Relaxed structures from a DFT study of F on O's site in a stack of monoclinic HfO2(010) between TiN(001) electrodes

They can include metastable forms and reference structures, such as a clean host or a free molecule. Learned potentials proposed many of the starting structures, and made any amorphous part.

A periodic cell (FHf56N60O111Ti60), relaxed in r2SCAN:
288
Lattice="10.59 0 0 3.6134 10.0883 0 0.1023 0.1834 29.9502" pbc="T T T"
Ti 3.287 1.369 0.027
Ti 8.022 4.885 0.026
N 5.952 5.287 0.014
Ti 3.884 5.787 -0.003
N 12.413 6.14 0.018
Ti 6.272 7.395 0.019
Ti 8.643 9.085 0.013
N 6.569 9.462 0.012
N 9.408 0.231 0.061
Ti 7.367 0.645 0.053
N 5.303 1.074 0.06
Ti 9.694 2.344 0.071
Ti 5.701 3.159 0.056
Ti 1.472 4.1 0.063
N 10.704 8.652 0.058
Ti 4.471 9.824 0.065
Ti 12.689 8.235 0.156
Ti 9.421 0.264 2.15
N 7.37 0.666 2.134
Ti 5.307 1.071 2.149
N 3.259 1.492 2.083
Ti 1.203 1.913 2.09
N 9.738 2.355 2.114
Ti 7.687 2.78 2.117
N 5.631 3.184 2.107
Ti 3.575 3.614 2.062
N 1.516 4.019 2.108
Ti 10.059 4.465 2.105
N 7.998 4.872 2.099
Ti 5.944 5.291 2.105
N 3.888 5.702 2.093
Ti 12.414 6.107 2.133
N 10.363 6.551 2.12
Ti 8.307 6.967 2.107
N 6.262 7.375 2.097
Ti 4.216 7.785 2.079
N 12.729 8.227 2.123
N 8.614 9.063 2.124
Ti 6.575 9.471 2.119
N 4.504 9.898 2.111
Ti 10.65 8.644 2.158
N 9.424 0.244 4.23
N 5.313 1.086 4.234
Ti 3.254 1.507 4.205
N 1.204 1.92 4.196
Ti 9.738 2.349 4.213
N 7.681 2.771 4.229
Ti 5.623 3.198 4.199
N 3.572 3.599 4.21
Ti 1.516 4.027 4.208
N 10.05 4.448 4.24
Ti 7.996 4.871 4.237
N 5.94 5.281 4.225
Ti 3.89 5.693 4.234
N 12.421 6.123 4.241
N 8.307 6.965 4.242
Ti 6.251 7.373 4.236
N 4.197 7.798 4.203
Ti 12.73 8.226 4.239
Ti 8.621 9.053 4.244
N 6.561 9.484 4.231
Ti 4.502 9.899 4.209
Ti 7.375 0.67 4.252
Ti 10.357 6.547 4.264
N 10.671 8.653 4.257
Ti 9.435 0.25 6.323
Ti 5.312 1.105 6.318
N 3.255 1.501 6.317
Ti 1.213 1.935 6.283
N 9.736 2.345 6.32
Ti 7.663 2.78 6.336
Ti 3.568 3.587 6.337
N 1.518 4.02 6.33
Ti 5.928 5.266 6.348
N 3.882 5.693 6.335
N 10.364 6.545 6.343
N 6.249 7.372 6.329
Ti 4.201 7.79 6.317
N 12.735 8.23 6.324
N 8.616 9.078 6.334
N 4.507 9.905 6.31
N 7.373 0.675 6.353
N 5.616 3.187 6.377
Ti 10.05 4.446 6.395
N 7.985 4.863 6.35
Ti 12.416 6.119 6.364
Ti 8.314 6.959 6.39
Ti 10.658 8.652 6.384
Ti 6.566 9.483 6.358
Ti 7.384 0.814 8.4
Ti 3.236 1.52 8.387
N 1.209 1.925 8.36
Ti 9.783 2.286 8.376
Ti 1.536 3.972 8.385
Ti 7.911 4.763 8.403
Ti 3.894 5.681 8.396
Ti 10.406 6.5 8.37
Ti 6.168 7.352 8.376
N 4.199 7.797 8.404
Ti 12.837 8.274 8.355
Ti 8.575 9.185 8.358
Ti 4.5 9.929 8.366
N 9.446 0.246 8.485
N 5.312 1.094 8.452
N 7.662 2.778 8.459
N 3.531 3.58 8.481
N 8.335 6.964 8.542
N 10.664 8.68 8.479
N 6.55 9.465 8.535
Ti 5.565 3.142 8.576
N 10.037 4.429 8.58
N 5.921 5.265 8.568
N 12.428 6.158 8.559
O 3.162 1.354 10.455
O 9.91 2.252 10.494
O 3.832 5.591 10.524
O 6.36 7.323 10.498
Hf 10.621 8.902 10.504
O 4.491 9.877 10.47
O 7.695 0.607 10.584
O 5.245 3.332 10.631
O 12.078 4.237 10.592
O 7.96 4.926 10.603
O 12.632 8.341 10.578
Hf 9.985 4.159 10.747
O 10.428 6.589 10.684
Hf 8.313 6.911 10.662
O 8.567 8.992 10.73
Hf 6.413 9.508 10.741
Hf 12.611 6.293 10.839
Hf 9.681 0.327 11.145
Hf 5.727 5.221 11.244
Hf 3.242 3.105 11.317
O 5.312 6.652 12.618
F 10.875 8.966 12.702
O 1.743 2.819 12.758
O 9.713 4.223 12.812
O 4.154 4.285 12.826
O 6.274 9.349 12.828
O 9.388 1.397 12.945
O 4.179 1.714 12.886
O 6.771 4.251 12.885
O 12.532 6.164 12.858
O 8.537 6.814 12.871
O 3.29 9.07 12.893
Hf 10.766 2.778 13.85
Hf 4.828 8.049 13.78
Hf 5.443 3.011 13.857
Hf 9.881 7.751 14.041
Hf 8.22 4.994 14.123
Hf 3.764 0.271 14.242
Hf 2.881 5.155 14.27
Hf 12.852 10.06 14.387
O 5.617 1.144 14.835
O 10.838 1.088 15.026
O 9.936 6.116 15
O 4.468 6.259 15.008
O 8.617 8.805 15.159
O 1.507 3.813 15.265
O 6.83 3.756 15.35
O 11.308 8.786 15.262
O 6.019 8.866 15.349
O 4.214 3.712 15.387
O 9.441 3.714 15.379
O 3.401 8.751 15.524
O 7.279 6.247 15.574
O 2.878 1.236 15.704
O 8.211 1.164 15.753
O 12.563 6.218 15.785
Hf 6.498 0.151 16.382
Hf 5.582 5.199 16.365
Hf 10.905 5.101 16.471
Hf 4.794 10.151 16.516
Hf 7.334 7.902 16.81
Hf 2.896 2.919 16.884
Hf 8.177 2.901 16.86
Hf 12.65 7.892 16.914
O 1.181 1.85 17.539
O 6.438 1.837 17.502
O 5.637 6.9 17.511
O 10.886 6.871 17.535
O 8.78 9.296 17.768
O 4.317 4.299 17.881
O 9.607 4.261 17.907
O 1.673 4.289 17.97
O 6.956 4.297 17.965
O 3.498 9.329 17.972
O 6.16 9.319 17.971
O 11.424 9.32 17.96
O 3.815 1.849 18.329
O 8.254 6.863 18.306
O 9.076 1.834 18.363
O 2.973 6.87 18.374
Hf 5.555 2.918 19.01
Hf 10.822 2.883 19.036
Hf 4.712 7.923 19.05
Hf 9.972 7.937 18.996
Hf 7.42 10.202 19.439
Hf 2.97 5.135 19.475
Hf 8.244 5.128 19.453
Hf 12.689 10.19 19.46
O 5.554 1.161 20.095
O 10.815 1.155 20.103
O 4.704 6.182 20.108
O 9.978 6.205 20.108
O 6.84 3.744 20.479
O 1.542 3.757 20.465
O 5.973 8.82 20.466
O 8.621 8.814 20.529
O 11.261 8.803 20.482
O 9.473 3.743 20.562
O 4.199 3.752 20.574
O 3.332 8.798 20.574
O 2.9 1.153 20.91
O 7.312 6.208 20.89
O 12.656 6.205 20.946
O 8.183 1.149 20.977
Hf 1.134 0.151 21.604
Hf 5.63 5.139 21.619
Hf 10.906 5.148 21.582
Hf 10.056 10.217 21.619
Hf 7.325 7.922 22.002
Hf 12.641 7.944 22.038
Hf 2.911 2.852 22.057
Hf 8.239 2.857 22.12
O 1.171 1.873 22.684
O 10.938 6.842 22.739
O 5.59 6.89 22.704
O 6.469 1.803 22.82
O 9.619 4.35 23.028
O 1.759 4.268 23.096
O 4.328 4.286 23.11
O 6.954 4.253 23.106
O 6.135 9.343 23.075
O 8.74 9.345 23.081
O 11.419 9.313 23.119
O 3.459 9.405 23.061
O 8.261 6.861 23.429
O 9.282 1.835 23.546
O 3.746 1.833 23.607
O 2.96 6.966 23.587
Hf 10.891 3.058 24.22
Hf 9.948 7.907 24.172
Hf 4.717 8.11 24.178
Hf 5.472 2.903 24.282
Hf 3.009 5.216 24.558
Hf 8.176 5.158 24.607
Hf 7.348 10.075 24.641
Hf 12.63 10.112 24.664
O 5.208 1.249 25.529
O 11.863 4.796 25.461
O 4.727 6.549 25.526
O 0.899 1.829 25.632
O 9.377 3.782 25.625
O 6.8 3.916 25.607
O 9.624 6.354 25.578
O 8.564 8.718 25.589
O 11.158 8.882 25.568
O 5.87 9.069 25.616
O 4.136 3.948 25.714
O 3.303 8.861 25.695
O 7.981 1.352 25.766
Hf 10.008 10.147 26.63
Hf 6.034 5.43 26.923
Hf 10.522 4.859 27.057
Hf 7.91 2.859 27.228
Hf 8.492 7.271 27.242
Hf 4.547 8.114 27.251
Hf 1.16 1.82 27.627
O 8.128 5.063 27.727
O 6.429 7.359 27.75
O 3.183 1.806 27.787
Hf 3.717 3.732 27.779
O 4.116 5.911 27.842
O 9.875 2.797 27.879
O 5.833 3.508 27.884
O 1.64 4.031 27.876
O 10.383 6.653 27.925
O 4.494 9.984 27.931
O 8.9 9.158 27.979
O 7.335 1.073 28.056
N 4.273 7.985 29.733
N 1.281 2.058 29.884
N 7.802 2.97 29.889
N 3.682 3.781 29.887
N 10.159 4.648 29.933
Ti 10.494 6.749 29.944
N 8.412 7.15 29.865

A periodic cell (FHf56N60O111Ti60), relaxed in r2SCAN:
288
Lattice="10.59 0 0 3.6134 10.0883 0 0.1023 0.1834 29.9502" pbc="T T T"
Ti 3.254 1.402 0.035
N 10.026 4.494 0.005
Ti 7.989 4.911 0.036
N 5.921 5.319 0.03
Ti 3.853 5.822 0.006
N 12.38 6.174 0.029
Ti 10.358 6.595 -0.002
Ti 6.244 7.423 0.033
Ti 8.61 9.114 0.011
N 6.539 9.493 0.021
N 9.375 0.263 0.072
Ti 7.333 0.683 0.063
N 5.269 1.106 0.073
Ti 9.663 2.377 0.082
Ti 5.668 3.192 0.064
Ti 12.031 4.132 0.072
N 10.671 8.683 0.073
Ti 4.438 9.851 0.08
Ti 12.658 8.266 0.174
N 7.334 0.703 2.149
N 3.222 1.531 2.096
Ti 1.167 1.95 2.105
N 9.702 2.393 2.127
Ti 7.65 2.816 2.135
N 5.594 3.222 2.12
Ti 3.539 3.652 2.077
N 1.48 4.058 2.119
Ti 10.023 4.502 2.118
N 7.962 4.91 2.111
Ti 5.907 5.329 2.113
N 3.852 5.742 2.107
Ti 12.378 6.148 2.145
N 10.328 6.588 2.13
Ti 8.274 7.006 2.129
N 6.226 7.413 2.108
Ti 4.179 7.824 2.106
N 12.692 8.267 2.143
N 8.578 9.102 2.131
Ti 6.537 9.51 2.128
N 4.468 9.936 2.127
Ti 9.385 0.302 2.157
Ti 5.271 1.109 2.161
Ti 10.615 8.684 2.173
N 5.272 1.129 4.244
Ti 3.212 1.55 4.22
N 1.163 1.967 4.209
Ti 9.697 2.396 4.229
N 7.64 2.816 4.24
Ti 5.582 3.243 4.221
N 3.53 3.646 4.221
Ti 1.473 4.076 4.223
Ti 7.958 4.917 4.249
N 5.899 5.327 4.242
Ti 3.848 5.742 4.245
N 8.266 7.012 4.249
Ti 6.21 7.421 4.248
N 4.157 7.845 4.226
N 6.52 9.529 4.244
Ti 4.46 9.947 4.225
N 9.382 0.292 4.256
Ti 7.335 0.713 4.269
N 10.008 4.498 4.251
N 12.38 6.172 4.263
Ti 10.32 6.593 4.282
Ti 12.687 8.275 4.257
N 10.63 8.699 4.274
Ti 8.579 9.101 4.259
Ti 5.265 1.148 6.326
N 3.207 1.553 6.33
Ti 1.165 1.991 6.297
N 9.69 2.405 6.326
Ti 7.62 2.831 6.341
Ti 3.52 3.646 6.346
N 1.474 4.08 6.343
N 6.205 7.426 6.349
Ti 4.153 7.842 6.337
N 12.691 8.286 6.344
N 4.461 9.962 6.324
Ti 9.385 0.298 6.375
N 7.326 0.73 6.374
N 5.572 3.238 6.374
Ti 10.012 4.513 6.404
N 7.941 4.922 6.364
Ti 5.88 5.325 6.374
N 3.838 5.749 6.354
Ti 12.38 6.185 6.401
N 10.316 6.606 6.366
Ti 8.26 7.015 6.371
Ti 10.622 8.708 6.402
N 8.567 9.124 6.353
Ti 6.514 9.532 6.376
Ti 7.294 0.875 8.425
Ti 3.19 1.581 8.392
N 1.157 1.995 8.372
Ti 9.717 2.412 8.371
Ti 1.503 4.015 8.396
Ti 7.879 4.878 8.414
Ti 3.892 5.743 8.413
Ti 10.264 6.594 8.402
Ti 6.168 7.404 8.419
N 4.154 7.857 8.416
Ti 12.789 8.332 8.385
Ti 8.519 9.183 8.377
Ti 4.468 9.989 8.372
N 5.256 1.136 8.452
N 7.613 2.846 8.463
Ti 5.532 3.185 8.502
N 3.493 3.647 8.485
N 10.615 8.741 8.528
N 6.498 9.53 8.544
N 9.392 0.337 8.552
N 9.996 4.519 8.569
N 5.883 5.307 8.632
N 12.387 6.223 8.59
N 8.267 7.033 8.555
O 3.05 1.439 10.484
O 9.813 2.446 10.469
O 6.24 7.411 10.533
O 4.425 9.912 10.519
O 7.512 0.658 10.592
O 5.204 3.277 10.592
O 12.074 4.273 10.603
O 7.949 5.09 10.619
O 3.884 5.714 10.628
O 10.315 6.637 10.649
O 12.588 8.399 10.603
Hf 10.554 8.898 10.572
Hf 9.968 4.359 10.742
Hf 12.615 6.345 10.717
O 8.504 8.993 10.679
Hf 6.34 9.568 10.722
Hf 9.561 0.515 10.821
Hf 5.811 5.06 11.164
Hf 8.134 7.037 11.185
Hf 3.258 3.153 11.364
F 11.062 8.892 12.742
O 9.66 1.207 12.808
O 6.905 3.867 12.756
O 9.708 4.235 12.82
O 4.318 4.424 12.773
O 6.596 6.357 12.766
O 6.552 9.189 12.776
O 4.093 1.778 12.917
O 12.271 6.172 12.854
O 1.896 3.319 12.993
O 9.066 6.919 12.976
O 3.633 8.569 13.143
Hf 5.51 2.95 13.839
Hf 5.275 7.734 13.793
Hf 10.738 2.769 13.862
Hf 8.068 5.185 13.956
Hf 10.862 7.144 13.976
Hf 2.814 4.931 14.176
Hf 3.891 0.188 14.265
Hf 13.07 9.88 14.284
O 5.732 1.113 14.715
O 4.471 6.154 14.848
O 10.969 1.019 14.931
O 9.752 6 15.144
O 11.423 8.678 15.218
O 4.188 3.684 15.35
O 6.849 3.82 15.303
O 6.039 8.831 15.298
O 9.541 3.521 15.376
O 1.519 3.747 15.389
O 8.641 8.898 15.354
O 7.153 6.321 15.468
O 12.366 6.271 15.463
O 8.289 1.034 15.648
O 2.96 1.163 15.725
O 3.438 8.765 15.696
Hf 10.148 10.109 16.279
Hf 5.587 5.159 16.359
Hf 10.847 4.997 16.494
Hf 4.83 10.113 16.52
Hf 8.196 2.771 16.769
Hf 7.437 7.905 16.783
Hf 2.915 2.854 16.88
Hf 12.678 7.845 16.916
O 6.435 1.757 17.394
O 1.188 1.797 17.538
O 5.662 6.854 17.482
O 10.963 6.769 17.563
O 4.335 4.231 17.859
O 6.965 4.222 17.916
O 9.592 4.18 17.903
O 11.486 9.239 17.915
O 6.227 9.267 17.929
O 8.862 9.257 17.87
O 1.685 4.235 17.991
O 3.561 9.291 18.06
O 8.304 6.788 18.248
O 3.832 1.794 18.346
O 9.079 1.765 18.334
O 3.042 6.761 18.28
Hf 5.589 2.838 18.953
Hf 10.827 2.829 19.036
Hf 4.758 7.859 19.02
Hf 10.013 7.87 18.983
Hf 8.241 5.063 19.419
Hf 7.468 10.138 19.426
Hf 12.72 10.134 19.45
Hf 2.984 5.071 19.469
O 5.594 1.111 20.08
O 10.819 1.119 20.116
O 4.698 6.135 20.11
O 9.961 6.145 20.113
O 6.003 8.773 20.438
O 1.546 3.702 20.477
O 6.847 3.692 20.45
O 9.475 3.69 20.549
O 11.288 8.76 20.461
O 4.212 3.696 20.556
O 3.359 8.739 20.591
O 8.656 8.754 20.552
O 2.926 1.094 20.915
O 7.308 6.161 20.856
O 12.649 6.169 20.91
O 8.204 1.098 20.981
Hf 5.637 5.084 21.593
Hf 10.907 5.107 21.57
Hf 4.767 10.189 21.592
Hf 10.074 10.171 21.609
Hf 2.919 2.801 22.04
Hf 7.339 7.868 21.983
Hf 12.656 7.901 22.024
Hf 8.245 2.811 22.104
O 1.181 1.82 22.689
O 5.604 6.837 22.695
O 10.952 6.797 22.74
O 6.473 1.761 22.817
O 9.622 4.311 23.02
O 1.765 4.221 23.093
O 4.333 4.242 23.098
O 6.96 4.209 23.095
O 6.153 9.288 23.063
O 8.755 9.311 23.089
O 11.434 9.268 23.11
O 3.473 9.371 23.066
O 8.28 6.822 23.413
O 9.286 1.801 23.547
O 3.752 1.796 23.61
O 2.978 6.925 23.569
Hf 10.892 3.021 24.207
Hf 9.96 7.875 24.162
Hf 4.73 8.064 24.155
Hf 5.474 2.87 24.269
Hf 3.004 5.176 24.54
Hf 8.173 5.128 24.593
Hf 7.358 10.04 24.623
Hf 12.632 10.082 24.655
O 5.211 1.222 25.53
O 11.857 4.784 25.455
O 4.731 6.524 25.519
O 0.889 1.822 25.649
O 9.367 3.764 25.621
O 6.787 3.901 25.605
O 9.617 6.33 25.579
O 8.57 8.691 25.59
O 11.158 8.86 25.564
O 5.865 9.049 25.607
O 4.126 3.93 25.718
O 3.301 8.831 25.689
O 7.993 1.324 25.779
Hf 10.012 10.13 26.63
Hf 6.016 5.433 26.91
Hf 10.507 4.867 27.038
Hf 7.894 2.86 27.22
Hf 8.473 7.269 27.233
Hf 4.547 8.132 27.226
Hf 1.135 1.834 27.638
O 8.107 5.068 27.729
O 3.156 1.832 27.815
Hf 3.693 3.758 27.78
O 4.097 5.939 27.848
O 6.415 7.361 27.751
O 9.853 2.815 27.892
O 5.809 3.529 27.896
O 1.615 4.052 27.888
O 10.358 6.658 27.931
O 4.47 9.993 27.939
O 8.878 9.164 27.982
O 7.297 1.093 28.064
N 4.245 8.014 29.767
N 1.25 2.087 29.901
N 7.769 2.999 29.907
N 3.651 3.815 29.897
N 8.382 7.178 29.883

A periodic cell (FHf56N60O111Ti60), relaxed in r2SCAN:
288
Lattice="10.59 0 0 3.6134 10.0883 0 0.1023 0.1834 29.9502" pbc="T T T"
Ti 3.246 1.408 0.042
N 10.019 4.494 0.018
Ti 7.983 4.912 0.04
N 5.914 5.321 0.045
Ti 3.846 5.822 0.011
N 12.375 6.174 0.035
Ti 10.349 6.598 0.002
Ti 6.237 7.428 0.041
Ti 8.604 9.112 0.011
N 6.531 9.497 0.036
N 9.369 0.266 0.07
Ti 7.325 0.683 0.067
N 5.26 1.11 0.08
Ti 9.654 2.379 0.086
Ti 5.658 3.196 0.067
Ti 12.026 4.131 0.077
N 10.662 8.684 0.072
Ti 4.431 9.852 0.085
Ti 12.649 8.272 0.178
N 3.214 1.535 2.113
Ti 1.161 1.954 2.112
N 9.693 2.396 2.131
Ti 7.637 2.818 2.147
N 5.584 3.227 2.135
Ti 3.534 3.655 2.083
N 1.473 4.059 2.128
Ti 10.013 4.503 2.134
N 7.952 4.914 2.119
Ti 5.898 5.332 2.122
N 3.844 5.744 2.117
Ti 12.371 6.146 2.148
N 10.318 6.591 2.128
Ti 8.26 7.01 2.118
N 6.217 7.418 2.121
Ti 4.176 7.826 2.117
N 12.686 8.268 2.139
N 8.567 9.109 2.137
Ti 6.532 9.515 2.146
N 4.461 9.939 2.136
Ti 9.377 0.308 2.156
N 7.322 0.709 2.152
Ti 5.259 1.115 2.157
Ti 10.602 8.69 2.189
N 1.152 1.971 4.221
Ti 9.686 2.396 4.234
N 7.629 2.82 4.248
N 3.518 3.653 4.242
Ti 1.469 4.079 4.235
N 4.147 7.85 4.238
Ti 12.685 8.276 4.244
Ti 4.454 9.949 4.237
N 9.373 0.294 4.254
Ti 7.313 0.725 4.265
N 5.26 1.134 4.271
Ti 3.208 1.556 4.253
Ti 5.566 3.244 4.257
N 9.997 4.5 4.253
Ti 7.941 4.924 4.258
N 5.888 5.335 4.253
Ti 3.838 5.746 4.261
N 12.369 6.176 4.262
Ti 10.307 6.592 4.27
N 8.256 7.018 4.262
Ti 6.202 7.428 4.26
N 10.621 8.701 4.256
Ti 8.561 9.113 4.269
N 6.509 9.534 4.262
Ti 1.149 1.986 6.314
N 9.672 2.406 6.334
Ti 7.611 2.84 6.346
N 12.047 4.086 6.348
N 12.678 8.29 6.341
Ti 10.61 8.706 6.33
N 4.445 9.964 6.342
Ti 9.37 0.303 6.37
N 7.311 0.73 6.361
Ti 5.251 1.136 6.404
N 3.194 1.56 6.358
N 5.558 3.246 6.373
Ti 3.497 3.655 6.388
Ti 9.994 4.501 6.382
N 7.933 4.929 6.371
Ti 5.876 5.344 6.397
N 3.827 5.758 6.373
Ti 12.364 6.196 6.392
N 10.308 6.608 6.357
Ti 8.257 7.037 6.428
N 6.193 7.441 6.372
Ti 4.148 7.853 6.356
N 8.556 9.13 6.364
Ti 6.492 9.547 6.391
Ti 7.348 0.731 8.409
Ti 3.115 1.598 8.404
N 1.129 1.996 8.402
Ti 9.675 2.379 8.391
N 7.603 2.847 8.429
Ti 5.553 3.284 8.436
Ti 12.039 4.033 8.396
Ti 7.885 4.905 8.416
Ti 3.861 5.752 8.434
Ti 10.338 6.671 8.395
Ti 6.147 7.413 8.445
N 4.138 7.865 8.429
Ti 12.676 8.368 8.405
N 10.612 8.729 8.432
Ti 8.604 9.147 8.399
Ti 4.396 9.995 8.401
N 9.357 0.33 8.574
N 5.255 1.158 8.589
N 3.46 3.645 8.587
N 9.966 4.505 8.554
N 12.383 6.223 8.564
N 8.283 7.06 8.595
N 6.475 9.548 8.584
N 5.876 5.339 8.656
O 9.709 2.37 10.455
O 12.663 8.414 10.518
O 4.351 10.043 10.534
O 7.355 0.762 10.603
O 3.2 1.476 10.588
O 5.306 3.249 10.603
O 11.978 4.283 10.55
O 10.383 6.46 10.569
O 6.334 7.415 10.592
Hf 5.45 1.153 10.73
O 7.941 5.16 10.671
O 3.793 5.584 10.669
Hf 12.486 6.487 10.714
O 8.422 9.256 10.682
Hf 9.886 4.277 10.77
Hf 8.465 7.219 10.781
Hf 6.197 9.532 10.79
Hf 9.353 0.37 10.887
Hf 3.144 3.44 11.155
Hf 5.865 5.192 11.245
O 4.78 1.395 12.73
O 6.903 3.925 12.737
O 4.297 4.278 12.746
O 9.589 1.202 12.811
O 9.701 4.199 12.829
O 12.248 6.154 12.837
O 9.047 6.982 12.829
O 6.422 9.292 12.835
O 1.959 3.214 12.893
O 6.341 6.364 12.919
F 11.417 9.036 12.889
O 3.573 8.572 13.056
Hf 10.752 2.712 13.827
Hf 8.027 5.363 13.833
Hf 5.567 2.948 13.879
Hf 10.842 7.193 13.902
Hf 5.143 7.785 13.882
Hf 2.82 4.911 14.16
Hf 3.968 0.096 14.305
Hf 12.997 9.836 14.25
O 0.369 0.966 14.89
O 4.425 6.114 14.883
O 5.629 1.205 15.002
O 9.756 5.973 15.033
O 1.564 3.726 15.32
O 4.206 3.658 15.322
O 6.889 3.794 15.292
O 11.4 8.634 15.291
O 6.091 8.809 15.348
O 8.687 8.837 15.337
O 9.659 3.432 15.425
O 12.351 6.252 15.428
O 7.186 6.293 15.496
O 8.284 1.01 15.642
O 2.944 1.16 15.634
O 3.486 8.675 15.606
Hf 10.171 10.095 16.335
Hf 10.856 4.978 16.425
Hf 5.614 5.132 16.361
Hf 4.833 10.098 16.474
Hf 8.232 2.769 16.757
Hf 7.446 7.879 16.808
Hf 2.941 2.82 16.852
Hf 12.687 7.817 16.887
O 6.538 1.717 17.506
O 1.229 1.768 17.516
O 10.964 6.743 17.539
O 5.68 6.83 17.482
O 4.355 4.202 17.844
O 1.705 4.211 17.941
O 6.983 4.215 17.907
O 9.612 4.188 17.893
O 8.871 9.232 17.871
O 11.509 9.204 17.94
O 6.23 9.251 17.935
O 3.56 9.266 17.999
O 9.141 1.748 18.305
O 3.874 1.756 18.301
O 3.053 6.739 18.264
O 8.315 6.772 18.268
Hf 5.613 2.817 18.952
Hf 10.852 2.817 18.998
Hf 10.037 7.84 18.981
Hf 4.762 7.852 19.003
Hf 8.262 5.04 19.415
Hf 2.997 5.054 19.445
Hf 7.476 10.12 19.425
Hf 12.738 10.127 19.435
O 5.58 1.104 20.108
O 10.844 1.105 20.094
O 4.711 6.122 20.092
O 9.98 6.127 20.113
O 6.864 3.676 20.449
O 6.008 8.755 20.437
O 1.563 3.692 20.452
O 9.496 3.667 20.54
O 8.665 8.737 20.547
O 11.296 8.744 20.469
O 4.221 3.686 20.55
O 3.366 8.73 20.563
O 2.927 1.087 20.899
O 7.323 6.142 20.857
O 12.665 6.152 20.898
O 8.211 1.088 20.962
Hf 5.645 5.074 21.581
Hf 10.924 5.086 21.561
Hf 4.776 10.179 21.578
Hf 10.084 10.154 21.603
Hf 2.93 2.79 22.029
Hf 7.349 7.852 21.974
Hf 12.664 7.886 22.01
Hf 8.257 2.799 22.094
O 1.19 1.809 22.681
O 5.611 6.823 22.689
O 10.964 6.781 22.735
O 6.494 1.743 22.821
O 9.631 4.297 23.013
O 3.481 9.356 23.048
O 1.774 4.206 23.086
O 4.344 4.23 23.094
O 6.969 4.194 23.09
O 6.163 9.276 23.056
O 8.767 9.297 23.085
O 11.444 9.251 23.109
O 8.288 6.811 23.412
O 9.297 1.786 23.543
O 3.767 1.782 23.597
O 2.987 6.913 23.564
Hf 4.737 8.055 24.143
Hf 10.899 3.008 24.2
Hf 9.971 7.861 24.156
Hf 5.486 2.856 24.258
Hf 3.013 5.165 24.532
Hf 8.178 5.117 24.586
Hf 7.369 10.028 24.613
Hf 12.635 10.071 24.648
O 5.216 1.213 25.527
O 11.864 4.779 25.45
O 4.735 6.519 25.515
O 9.372 3.755 25.617
O 6.79 3.892 25.604
O 9.621 6.32 25.577
O 8.579 8.681 25.587
O 11.162 8.851 25.563
O 5.872 9.041 25.601
O 0.897 1.822 25.654
O 4.135 3.927 25.723
O 3.309 8.828 25.679
O 8.002 1.312 25.783
Hf 10.015 10.121 26.628
Hf 6.014 5.427 26.901
Hf 10.509 4.865 27.028
Hf 7.894 2.856 27.216
Hf 8.471 7.263 27.229
Hf 4.553 8.132 27.215
Hf 1.133 1.833 27.642
O 8.102 5.063 27.731
O 3.153 1.836 27.829
Hf 3.691 3.763 27.781
O 6.413 7.355 27.753
O 9.85 2.816 27.896
O 5.807 3.533 27.904
O 1.612 4.052 27.892
O 4.097 5.942 27.851
O 10.353 6.651 27.934
O 4.474 9.99 27.941
O 8.872 9.161 27.982
O 7.285 1.097 28.066
N 4.237 8.017 29.778
N 1.243 2.09 29.91
N 7.763 3 29.918
N 3.645 3.817 29.904
N 8.374 7.178 29.884
